Relaxed structures from a DFT study of these cases:
- an O vacancy with added 2 H near the interface of amorphous Al2O3 on amorphous InGaZnO4
- an O vacancy near the interface of amorphous Al2O3 on amorphous InGaZnO4

They can include metastable forms and reference structures, such as a clean host or a free molecule. Learned potentials proposed many of the starting structures, and made any amorphous part.

A periodic cell (Al52Ga20H2In20O157Zn20, charge +4), relaxed in r2SCAN:
271
Lattice="11 0 0 0 11 0 0 0 25.6374" pbc="T T T"
O 0.264 9.911 0.107
H 7.814 5.336 0.241
Ga 8.828 3.295 0.306
In 2.659 3.983 0.407
O 7.049 8.673 0.707
Zn 3.628 0.459 0.771
O 8.969 5.024 1.034
In 10.928 6.013 0.978
In 9.541 8.898 1.01
O 3.924 5.545 1.136
O 1.197 7.691 1.075
Zn 6.75 10.853 1.1
O 5.881 3.164 1.173
Ga 5.659 5.02 1.252
In 3.271 7.559 1.252
H 6.729 8.291 1.536
O 0.534 0.825 1.646
O 3.083 2.279 1.66
O 3.198 9.698 1.693
O 9.47 2.394 1.773
O 8.585 10.564 1.78
Zn 0.439 2.787 1.852
Zn 1.341 9.918 1.857
O 1.073 4.577 2.057
O 5.231 0.303 2.199
O 9.614 7.324 2.459
Ga 9.97 0.552 2.585
Ga 5.595 2.049 2.593
O 6.405 5.603 2.854
Zn 8.449 5.735 2.989
O 4.436 7.683 3.061
O 0.093 9.677 3.326
O 7.114 1.815 3.544
Ga 2.766 2.021 3.481
Zn 8.714 2.82 3.604
In 4.234 9.897 3.581
O 1.193 6.73 3.665
Ga 1.327 4.871 3.919
Ga 10.768 7.885 3.864
O 4.518 2.684 3.955
O 1.23 2.896 4.032
O 2.762 0.349 4.166
O 9.301 4.473 4.242
Zn 5.037 4.753 4.153
O 6.256 9.519 4.152
O 9.638 1.145 4.267
Zn 3 7.065 4.36
In 6.134 7.458 4.396
In 7.676 0.035 4.575
O 3.177 5.074 4.558
Zn 1.373 10.089 4.866
O 7.966 6.87 5.054
O 2.971 8.849 5.086
O 6.257 4.113 5.495
Ga 5.565 2.399 5.622
Zn 0.024 2.86 5.639
O 10.674 8.045 5.663
O 0.805 4.842 5.796
In 8.296 4.949 6.004
O 4.998 6.771 6.05
O 8.817 10.105 5.99
O 6.564 0.972 6.073
In 2.697 4.101 6.487
O 3.989 2.329 6.59
Zn 0.315 6.494 6.671
O 0.96 10.648 6.702
In 8.76 8.169 6.753
Zn 2.69 0.833 7.046
O 9.635 2.509 6.985
In 3.895 8.288 6.961
O 1.398 2.514 7.109
In 9.944 0.383 7.176
O 4.197 10.36 7.322
O 9.471 6.195 7.378
Zn 5.64 5.437 7.466
O 1.832 7.554 7.541
O 7.394 4.467 7.82
O 6.951 8.724 7.782
Ga 0.906 9.153 7.833
In 6.377 10.793 7.801
O 3.985 4.512 8.029
O 10.175 8.895 8.428
O 8.325 0.387 8.531
O 5.972 1.895 8.631
In 7.983 2.569 8.552
Ga 4.301 2.691 8.572
In 0.219 3.056 8.791
O 3.234 1.134 9.045
Zn 8.545 5.534 9.052
O 4.182 8.283 9.063
O 10.844 0.985 9.231
O 5.903 6.088 9.328
O 1.938 9.696 9.317
Ga 3.846 10.181 9.251
O 9.438 3.821 9.61
Zn 2.261 7.537 9.585
In 6.293 8.138 9.695
O 5.628 10.409 9.889
Zn 1.551 0.486 9.976
O 1.666 3.897 9.979
Ga 9.994 7.957 10.072
O 8.322 7.103 10.196
O 0.472 6.928 10.334
O 4.475 3.38 10.393
Ga 4.684 5.249 10.406
In 9.284 0.245 10.507
Zn 5.951 1.392 10.578
O 7.866 1.81 10.681
O 3.176 6.356 10.793
Ga 2.81 2.993 11.206
O 9.747 9.379 11.261
O 2.064 1.371 11.565
In 1.189 5.346 11.597
In 9.127 3.078 11.724
O 3.406 9.339 11.771
Zn 7.498 6.395 11.985
Ga 4.219 7.488 11.982
O 5.915 8.444 11.973
O 5.404 5.903 12.058
O 5.136 1.226 12.282
O 10.986 3.634 12.264
Zn 5.022 10.316 12.345
O 10.05 1.022 12.396
O 8.114 4.689 12.472
O 2.778 4.182 12.578
Ga 0.843 1.236 12.906
Ga 9.804 8.954 13.072
O 8.306 7.801 13.244
Ga 2.286 9.121 13.255
O 0.54 8.287 13.361
Zn 4.317 4.852 13.457
O 3.229 7.37 13.496
O 0.518 5.623 13.597
Ga 5.94 2.025 13.688
O 7.81 2.209 13.731
Ga 6.688 8.466 13.804
O 1.482 10.751 13.8
O 5.868 3.83 14.027
Al 0.048 3.991 14.07
Al 7.717 4.102 14.09
O 6.255 10.218 14.069
O 0.714 2.327 14.346
O 9.526 10.04 14.535
Al 0.637 7 14.594
In 9.321 1.159 14.8
O 9.405 3.804 14.853
O 7.45 5.6 15.091
O 3.078 9.266 15.077
O 5.729 7.633 15.247
O 4.1 5.717 15.341
Al 3.603 7.535 15.312
O 5.339 1.473 15.389
Al 1.879 10.466 15.536
O 10.202 7.295 15.558
O 1.944 6.788 15.712
Al 6.2 10.956 15.678
O 3.044 3.396 15.779
Al 5.796 5.741 15.841
O 0.665 4.254 15.94
Al 2.414 5.057 16.048
Al 8.665 6.536 16.03
Al 9.823 9.033 15.994
Al 1.387 2.502 16.054
O 7.846 0.363 16.229
O 2.225 0.973 16.284
O 8.191 8.295 16.342
Al 4.59 2.791 16.387
O 0.459 9.693 16.358
O 10.523 1.909 16.563
Al 9.831 3.633 16.665
O 5.719 4.144 16.787
O 5.556 9.784 16.828
Al 6.529 8.246 16.942
O 8.984 5.216 17.208
O 8.093 2.894 17.261
O 3.939 7.692 17.281
O 6.653 6.418 17.4
Al 7.274 4.411 17.597
Al 7.914 1.229 17.77
O 2.406 5.248 17.829
Al 4.197 9.331 17.846
O 2.738 10.175 17.787
O 4.277 1.954 17.906
O 1.571 2.591 18.033
Al 2.634 1.05 18.113
Al 0.989 9.584 18.067
Al 2.745 6.884 18.334
O 10.417 3.622 18.478
Al 10.904 1.828 18.582
O 1.338 7.909 18.567
O 10.208 9.13 18.596
O 6.494 0.621 18.663
O 6.768 8.523 18.738
O 0.855 0.219 18.823
O 9.32 0.909 18.786
Al 1.252 4.262 18.782
Al 7.252 6.815 19.153
O 7.443 4.787 19.331
Al 9.462 5.017 19.262
O 9.007 6.813 19.295
Al 5.092 1.576 19.445
Al 10.697 7.496 19.353
O 0.259 5.688 19.498
Al 9.536 10.384 19.637
O 4.603 9.394 19.659
Al 6.423 10.04 19.75
O 3.359 0.928 19.91
O 3.594 6.73 19.894
O 2.235 4.112 20.33
O 0.547 1.972 20.416
O 5.905 2.909 20.481
O 6.077 6.469 20.477
O 8.033 10.2 20.467
Al 1.018 0.244 20.689
Al 4.909 7.82 20.738
Al 6.221 4.702 20.813
O 5.649 0.417 20.913
O 2.099 9.757 20.864
Al 3.767 10.503 20.921
O 9.592 4.591 20.958
Al 3.052 5.51 21.059
O 10.975 7.654 21.089
O 10.465 10.489 21.091
Al 1.481 2.97 21.455
Al 0.036 5.749 21.54
O 6.228 8.853 21.542
Al 6.638 1.757 21.681
Al 1.623 8.168 21.738
O 4.492 4.741 21.864
O 1.787 6.315 21.965
O 3.661 8.127 22.044
Al 7.69 9.641 22.08
O 8.241 2.369 22.231
O 1.075 0.502 22.545
O 0.557 3.998 22.493
Al 8.888 4.18 22.481
O 7.127 4.786 22.468
O 2.806 2.462 22.6
O 3.904 10.889 22.735
Al 10.678 10.28 22.843
Al 4.276 3.343 22.931
O 9.865 5.919 22.965
O 9.144 9.153 22.97
O 7.242 0.129 23.089
O 5.593 2.108 23.14
Al 2.548 0.832 23.323
O 0.806 8.863 23.268
Al 9.438 7.485 23.528
Al 5.462 0.079 23.612
Al 8.527 1.409 23.703
Al 6.613 5.844 23.748
Al 4.104 8.202 23.699
O 7.699 7.261 23.924
O 10.019 0.548 24.132
O 9.473 3.621 24.183
Al 0.25 3.92 24.185
O 5.253 6.896 24.221
O 5.411 9.377 24.199
O 4.359 3.573 24.696
Al 6.46 8.142 24.753
O 2.843 8.175 24.869
O 2.266 0.545 25
Al 1.042 8.427 24.992
O 7.607 2.132 25.099
Al 5.793 2.467 25.096
O 1.143 5.154 25.07
O 10.215 7.597 25.138
O 5.381 0.729 25.303
O 0.657 2.598 25.323
Al 0.501 0.762 25.388
O 6.856 5.23 25.433

A periodic cell (Al52Ga20H2In20O157Zn20, charge +4), relaxed in r2SCAN:
271
Lattice="11 0 0 0 11 0 0 0 25.6374" pbc="T T T"
Ga 8.419 3.721 0.147
O 7.504 9.153 0.149
O 0.307 10.062 0.179
In 2.586 3.985 0.392
H 8.744 6.132 0.424
Zn 3.527 0.625 0.722
Zn 6.331 10.502 0.727
O 9.106 5.427 0.988
O 3.982 5.545 1.054
In 3.562 7.623 1.051
In 9.411 9.141 1.059
O 5.806 3.098 1.248
O 1.502 7.909 1.16
Ga 5.694 4.974 1.286
In 0.201 6.265 1.316
O 3.417 9.84 1.527
O 3.088 2.317 1.607
O 9.11 2.835 1.568
Zn 0.012 3.005 1.575
O 0.398 1.077 1.7
Zn 1.52 9.887 1.815
O 1.019 4.5 2.176
O 5.65 0.194 2.324
O 9.721 7.531 2.549
O 8.865 10.517 2.542
Ga 5.913 1.962 2.636
O 6.457 5.571 2.869
O 4.477 7.72 2.952
Ga 10.421 0.347 3.093
Zn 8.54 5.942 3.139
Ga 2.92 2.059 3.418
Zn 8.902 2.852 3.504
O 0.471 9.769 3.469
In 4.347 9.885 3.505
O 1.151 6.727 3.58
O 7.3 1.894 3.781
O 4.695 2.626 3.896
O 2.901 0.339 4.005
Ga 1.387 4.865 3.98
Ga 10.852 8.015 3.959
Zn 5.091 4.666 4.142
O 9.378 4.541 4.232
Zn 3.003 7.105 4.182
O 1.715 3.003 4.373
In 6.114 7.358 4.369
O 6.156 9.403 4.434
In 7.613 10.874 4.369
O 10.12 1.491 4.466
O 3.27 5.188 4.507
O 8.002 6.854 5.017
Zn 1.687 10.175 5.007
O 3.082 8.806 5.059
Ga 5.686 2.329 5.591
Zn 0.117 2.818 5.614
O 6.274 4.099 5.557
O 10.751 8.066 5.745
O 0.852 4.875 5.835
O 8.945 10.108 5.761
O 6.612 0.847 6.021
In 8.359 4.907 6.006
O 5.085 6.745 6.101
In 2.758 3.993 6.348
O 4.074 2.259 6.557
Zn 0.339 6.476 6.733
In 8.782 8.206 6.703
O 0.979 10.677 6.734
In 3.929 8.234 6.946
In 9.921 0.473 6.978
Zn 2.707 0.855 7.116
O 9.669 2.609 7.056
O 1.441 2.492 7.152
O 4.169 10.324 7.344
Zn 5.66 5.348 7.419
O 9.469 6.217 7.383
O 1.845 7.573 7.567
O 7.431 4.444 7.827
O 7.013 8.742 7.785
Ga 0.888 9.165 7.835
In 6.363 10.776 7.768
O 3.972 4.463 7.983
O 8.361 0.372 8.421
O 10.166 8.87 8.437
In 8.005 2.551 8.545
Ga 4.324 2.676 8.53
O 5.991 1.867 8.612
In 0.206 3.054 8.759
Zn 8.556 5.514 9.038
O 3.265 1.13 9.09
O 4.195 8.246 9.074
O 10.854 0.986 9.218
Ga 3.838 10.139 9.249
O 5.901 6.046 9.305
O 1.933 9.679 9.336
Zn 2.238 7.502 9.571
In 6.3 8.092 9.649
O 9.445 3.821 9.662
O 5.619 10.382 9.91
Zn 1.546 0.482 9.962
O 1.629 3.858 10.017
Ga 9.981 7.902 10.043
O 8.3 7.062 10.208
In 9.295 0.184 10.398
O 4.475 3.362 10.379
Ga 4.66 5.229 10.354
O 0.451 6.874 10.36
Zn 5.944 1.377 10.552
O 7.87 1.743 10.643
O 3.148 6.314 10.788
Ga 2.818 2.941 11.177
O 9.71 9.331 11.225
O 2.06 1.332 11.586
In 1.16 5.269 11.603
In 9.113 3.024 11.69
O 3.376 9.299 11.776
Zn 7.471 6.322 11.949
O 5.375 5.867 12.043
Ga 4.177 7.453 11.963
O 5.875 8.403 11.966
Zn 5.031 10.283 12.234
O 5.123 1.195 12.265
O 10.977 3.508 12.333
O 9.997 0.953 12.36
O 8.104 4.627 12.483
O 2.744 4.1 12.59
Ga 0.775 1.244 12.862
Ga 9.753 8.901 13.014
O 8.268 7.732 13.244
Ga 2.238 9.104 13.233
Zn 4.299 4.798 13.387
O 0.496 8.245 13.358
O 3.17 7.341 13.486
O 0.49 5.539 13.617
Ga 5.894 1.98 13.689
O 7.763 2.164 13.752
Ga 6.639 8.415 13.759
O 1.415 10.726 13.775
O 5.821 3.788 14.045
Al 10.969 3.92 14.112
Al 7.672 4.044 14.086
O 6.239 10.168 14.06
O 0.486 2.164 14.432
O 9.468 9.986 14.48
Al 0.606 6.948 14.57
In 9.323 1.107 14.725
O 9.33 3.789 14.902
O 7.378 5.543 15.096
O 2.964 9.211 15.119
O 5.653 7.568 15.218
O 4.016 5.638 15.319
Al 3.538 7.474 15.277
O 5.297 1.423 15.402
O 10.163 7.235 15.529
Al 1.745 10.42 15.503
Al 6.192 10.918 15.649
O 1.883 6.723 15.739
O 2.95 3.284 15.793
Al 5.714 5.645 15.804
O 0.596 4.17 15.948
Al 9.742 8.969 15.91
Al 2.344 4.958 16.008
Al 8.634 6.462 15.975
Al 1.268 2.414 16.117
O 7.839 0.328 16.214
O 2.096 0.879 16.35
O 8.132 8.212 16.302
Al 4.511 2.713 16.405
O 0.336 9.66 16.382
O 10.415 1.881 16.688
Al 9.722 3.6 16.713
O 5.63 4.08 16.808
O 5.505 9.747 16.791
Al 6.452 8.172 16.864
O 8.901 5.199 17.227
O 3.863 7.65 17.241
O 8.014 2.897 17.311
O 6.534 6.357 17.409
Al 7.179 4.411 17.623
Al 7.893 1.219 17.733
Al 4.102 9.305 17.739
O 2.288 5.162 17.794
O 4.171 1.885 17.935
O 2.632 10.11 17.884
O 1.475 2.525 18.093
Al 0.878 9.547 18.092
Al 2.548 0.98 18.175
Al 2.593 6.826 18.178
O 1.226 7.847 18.542
O 6.437 0.632 18.587
Al 10.801 1.798 18.636
O 10.315 3.614 18.572
O 6.748 8.504 18.65
O 10.152 9.103 18.699
Al 1.161 4.213 18.798
O 0.723 0.162 18.913
O 9.198 0.884 18.882
Al 7.211 6.813 19.1
O 8.948 6.787 19.281
O 7.334 4.809 19.382
Al 9.405 5.018 19.368
Al 10.619 7.458 19.379
Al 4.998 1.513 19.47
Al 6.401 10.088 19.521
O 0.203 5.656 19.585
O 4.621 9.318 19.579
O 3.503 6.596 19.737
Al 9.462 10.35 19.693
O 3.33 0.78 19.957
O 2.158 4.058 20.308
Al 4.67 7.693 20.428
O 7.919 9.944 20.431
O 0.433 1.95 20.477
O 5.859 2.841 20.462
O 6.079 6.623 20.527
Al 0.892 0.211 20.758
Al 6.119 4.706 20.841
O 5.68 0.262 20.873
O 1.966 9.666 20.892
Al 2.969 5.451 20.987
Al 3.7 10.303 21.003
O 9.474 4.795 21.142
O 10.804 7.634 21.132
O 10.252 10.515 21.26
Al 1.404 2.961 21.486
Al 0.052 5.768 21.631
Al 6.591 1.667 21.651
O 4.432 4.716 21.752
Al 1.358 8.207 21.78
O 1.87 6.475 21.875
H 6.892 7.705 21.886
O 4.057 8.41 21.9
O 8.211 2.295 22.166
Al 8.052 9.78 22.15
Al 8.668 4.003 22.432
O 6.867 8.509 22.432
O 1.05 0.491 22.543
O 2.773 2.461 22.524
O 0.621 4.115 22.489
O 7.021 4.785 22.465
O 3.839 10.909 22.747
Al 4.243 3.321 22.884
O 7.263 0.155 23.043
O 5.524 2.053 23.042
Al 10.699 10.359 23.047
Al 2.509 0.89 23.322
O 10.437 6.072 23.291
O 0.801 8.911 23.342
O 9.262 9.175 23.261
Al 5.397 0.155 23.614
Al 4.262 8.25 23.638
Al 8.469 1.432 23.752
Al 9.644 7.492 23.817
Al 6.712 5.751 23.933
O 9.325 3.863 24.095
O 5.471 6.992 24.142
O 10 0.666 24.188
Al 0.106 4.415 24.161
O 7.989 6.952 24.221
Al 6.808 8.329 24.342
O 5.413 9.479 24.272
O 4.273 3.551 24.631
O 2.909 8.167 24.712
O 2.154 0.722 24.985
O 7.497 2.199 24.984
Al 5.737 2.571 25.145
Al 1.118 8.524 25.083
O 0.563 2.845 25.244
O 1.186 5.357 25.242
O 5.219 0.84 25.274
O 6.776 4.756 25.37
O 10.396 7.729 25.394
Al 0.432 0.969 25.48

A periodic cell (Al52Ga20H2In20O157Zn20, charge +4), relaxed in r2SCAN:
271
Lattice="11 0 0 0 11 0 0 0 25.6374" pbc="T T T"
Ga 8.412 3.711 0.106
O 7.497 9.153 0.127
O 0.299 10.054 0.162
In 2.617 4.01 0.392
Zn 3.522 0.628 0.717
Zn 6.319 10.488 0.72
O 4.013 5.554 1.049
In 9.392 9.123 1.05
In 3.561 7.625 1.05
O 5.823 3.103 1.238
O 9.207 5.324 1.232
O 1.501 7.913 1.162
Ga 5.729 4.988 1.291
In 0.189 6.283 1.307
O 3.413 9.845 1.524
O 3.087 2.325 1.601
O 9.153 2.85 1.562
Zn 0.103 2.959 1.566
O 0.413 1.045 1.688
H 9.412 4.532 1.779
Zn 1.511 9.893 1.8
O 1.034 4.503 2.172
O 5.646 0.197 2.313
O 8.862 10.526 2.529
Ga 5.918 1.964 2.627
O 9.72 7.593 2.577
O 6.444 5.585 2.892
O 4.463 7.727 2.955
Ga 10.421 0.338 3.087
Zn 8.523 6.054 3.195
Ga 2.931 2.069 3.416
Zn 8.911 2.839 3.53
O 0.49 9.787 3.478
In 4.344 9.89 3.498
O 1.143 6.732 3.584
O 7.308 1.886 3.765
O 4.705 2.633 3.889
O 2.92 0.353 4.012
Ga 1.391 4.869 3.975
Ga 10.869 8.042 3.971
Zn 5.091 4.669 4.144
O 9.349 4.555 4.221
Zn 2.991 7.114 4.183
O 1.72 3.006 4.371
In 6.087 7.363 4.383
O 6.152 9.406 4.427
In 7.614 10.869 4.361
O 10.135 1.495 4.455
O 3.268 5.195 4.511
O 7.981 6.868 5.042
Zn 1.702 10.199 5.011
O 3.081 8.813 5.064
Ga 5.679 2.329 5.594
Zn 0.125 2.818 5.617
O 6.269 4.097 5.564
O 0.846 4.872 5.829
O 10.755 8.074 5.759
O 8.947 10.113 5.756
O 6.608 0.846 6.011
In 8.355 4.9 6.01
O 5.074 6.746 6.115
In 2.757 3.999 6.349
O 4.067 2.261 6.555
Zn 0.335 6.473 6.731
In 8.782 8.212 6.709
O 0.978 10.682 6.736
In 9.92 0.474 6.982
O 9.665 2.61 7.05
In 3.919 8.237 6.953
Zn 2.705 0.858 7.121
O 1.44 2.497 7.154
O 4.167 10.326 7.348
Zn 5.658 5.347 7.425
O 9.466 6.216 7.382
O 1.843 7.568 7.57
O 7.429 4.445 7.832
O 7.01 8.746 7.785
Ga 0.883 9.16 7.825
In 6.357 10.78 7.764
O 3.968 4.464 7.986
O 8.356 0.373 8.42
O 10.163 8.874 8.439
In 8.002 2.551 8.545
Ga 4.32 2.677 8.531
O 5.987 1.869 8.607
In 0.205 3.057 8.761
Zn 8.557 5.516 9.039
O 3.261 1.132 9.093
O 4.192 8.249 9.079
O 10.849 0.988 9.215
O 5.898 6.049 9.308
O 1.928 9.679 9.33
Ga 3.834 10.141 9.254
Zn 2.233 7.506 9.575
In 6.298 8.095 9.649
O 9.444 3.821 9.661
O 5.618 10.385 9.91
Zn 1.54 0.48 9.958
O 1.63 3.859 10.016
Ga 9.979 7.904 10.044
O 8.299 7.064 10.206
In 9.291 0.185 10.396
O 4.475 3.361 10.38
Ga 4.657 5.229 10.354
O 0.448 6.875 10.36
Zn 5.941 1.378 10.55
O 7.866 1.744 10.641
O 3.145 6.314 10.787
Ga 2.817 2.939 11.176
O 9.708 9.333 11.225
O 2.056 1.331 11.582
In 1.16 5.269 11.601
In 9.111 3.023 11.69
O 3.375 9.301 11.771
Zn 7.468 6.323 11.947
O 5.373 5.867 12.043
Ga 4.176 7.454 11.961
O 5.874 8.403 11.964
Zn 5.03 10.283 12.234
O 5.12 1.196 12.264
O 10.975 3.51 12.33
O 9.995 0.954 12.356
O 8.101 4.628 12.479
O 2.743 4.098 12.589
Ga 0.774 1.242 12.859
Ga 9.753 8.902 13.014
O 8.267 7.733 13.242
Ga 2.238 9.104 13.23
Zn 4.297 4.797 13.387
O 0.496 8.245 13.355
O 3.169 7.342 13.483
O 0.49 5.54 13.615
Ga 5.894 1.98 13.686
O 7.763 2.164 13.747
Ga 6.638 8.415 13.758
O 1.414 10.726 13.772
O 5.82 3.787 14.043
Al 10.969 3.921 14.108
Al 7.671 4.045 14.084
O 6.237 10.168 14.057
O 0.486 2.164 14.427
O 9.469 9.987 14.48
Al 0.606 6.949 14.567
In 9.322 1.108 14.724
O 9.329 3.789 14.898
O 7.378 5.545 15.091
O 2.966 9.211 15.114
O 5.653 7.569 15.216
O 4.016 5.639 15.315
Al 3.538 7.476 15.274
O 5.297 1.423 15.399
O 10.163 7.236 15.526
Al 1.746 10.42 15.499
Al 6.19 10.917 15.647
O 1.884 6.723 15.734
O 2.951 3.285 15.788
Al 5.714 5.646 15.802
O 0.596 4.17 15.943
Al 9.743 8.97 15.911
Al 2.344 4.959 16.004
Al 8.633 6.463 15.972
Al 1.269 2.414 16.112
O 7.837 0.328 16.21
O 2.097 0.879 16.344
O 8.131 8.213 16.3
Al 4.512 2.715 16.401
O 0.339 9.659 16.378
O 10.415 1.881 16.682
Al 9.721 3.6 16.709
O 5.631 4.081 16.805
O 5.505 9.746 16.79
Al 6.452 8.172 16.863
O 8.901 5.199 17.221
O 3.864 7.65 17.238
O 8.013 2.896 17.305
O 6.535 6.357 17.406
Al 7.181 4.411 17.62
Al 7.892 1.219 17.728
Al 4.104 9.303 17.741
O 2.288 5.161 17.789
O 4.173 1.887 17.93
O 2.635 10.111 17.88
O 1.474 2.525 18.086
Al 0.881 9.545 18.087
Al 2.55 0.981 18.169
Al 2.596 6.823 18.175
O 1.229 7.845 18.537
O 6.436 0.629 18.581
Al 10.801 1.797 18.63
O 10.313 3.612 18.568
O 6.746 8.502 18.649
O 10.153 9.1 18.688
Al 1.161 4.211 18.794
O 0.721 0.161 18.905
O 9.199 0.884 18.875
Al 7.212 6.811 19.099
O 8.95 6.787 19.278
O 7.339 4.806 19.379
Al 9.405 5.017 19.368
Al 10.623 7.456 19.374
Al 5.001 1.512 19.464
Al 6.402 10.087 19.521
O 0.204 5.652 19.58
O 4.621 9.315 19.583
O 3.507 6.592 19.732
Al 9.465 10.348 19.683
O 3.332 0.78 19.949
O 2.16 4.051 20.301
Al 4.671 7.687 20.433
O 7.924 9.945 20.422
O 0.433 1.948 20.469
O 5.862 2.84 20.456
O 6.079 6.615 20.523
Al 0.889 0.21 20.75
Al 6.121 4.704 20.839
O 5.684 0.264 20.867
O 1.963 9.668 20.88
Al 2.972 5.444 20.979
Al 3.693 10.302 20.993
O 9.473 4.799 21.144
O 10.815 7.633 21.124
O 10.252 10.512 21.251
Al 1.407 2.956 21.481
Al 6.592 1.667 21.644
Al 0.058 5.769 21.629
O 4.433 4.711 21.744
Al 1.372 8.203 21.774
O 1.874 6.465 21.869
H 6.906 7.713 21.889
O 4.031 8.393 21.9
Al 8.059 9.772 22.141
O 8.215 2.288 22.166
Al 8.668 3.999 22.429
O 6.836 8.533 22.405
O 1.049 0.492 22.535
O 2.777 2.46 22.523
O 0.619 4.107 22.483
O 7.015 4.766 22.468
O 3.837 10.907 22.732
Al 4.25 3.319 22.877
O 7.262 0.143 23.039
O 5.526 2.045 23.038
Al 10.703 10.345 23.036
O 9.27 9.161 23.247
Al 2.51 0.886 23.313
O 10.463 6.074 23.294
O 0.819 8.913 23.333
Al 5.393 0.144 23.603
Al 4.253 8.233 23.636
Al 8.463 1.405 23.74
Al 9.634 7.471 23.828
Al 6.722 5.75 23.932
O 9.33 3.887 24.094
O 5.467 6.981 24.136
O 7.974 6.967 24.14
O 9.997 0.655 24.175
Al 0.119 4.417 24.156
Al 6.801 8.326 24.32
O 5.398 9.471 24.266
O 4.292 3.558 24.624
O 2.905 8.153 24.714
O 2.156 0.711 24.975
O 7.5 2.191 24.973
Al 5.735 2.558 25.139
Al 1.114 8.518 25.075
O 0.559 2.829 25.229
O 1.2 5.349 25.242
O 5.215 0.833 25.265
O 6.82 4.777 25.386
O 10.399 7.72 25.394
Al 0.429 0.952 25.456
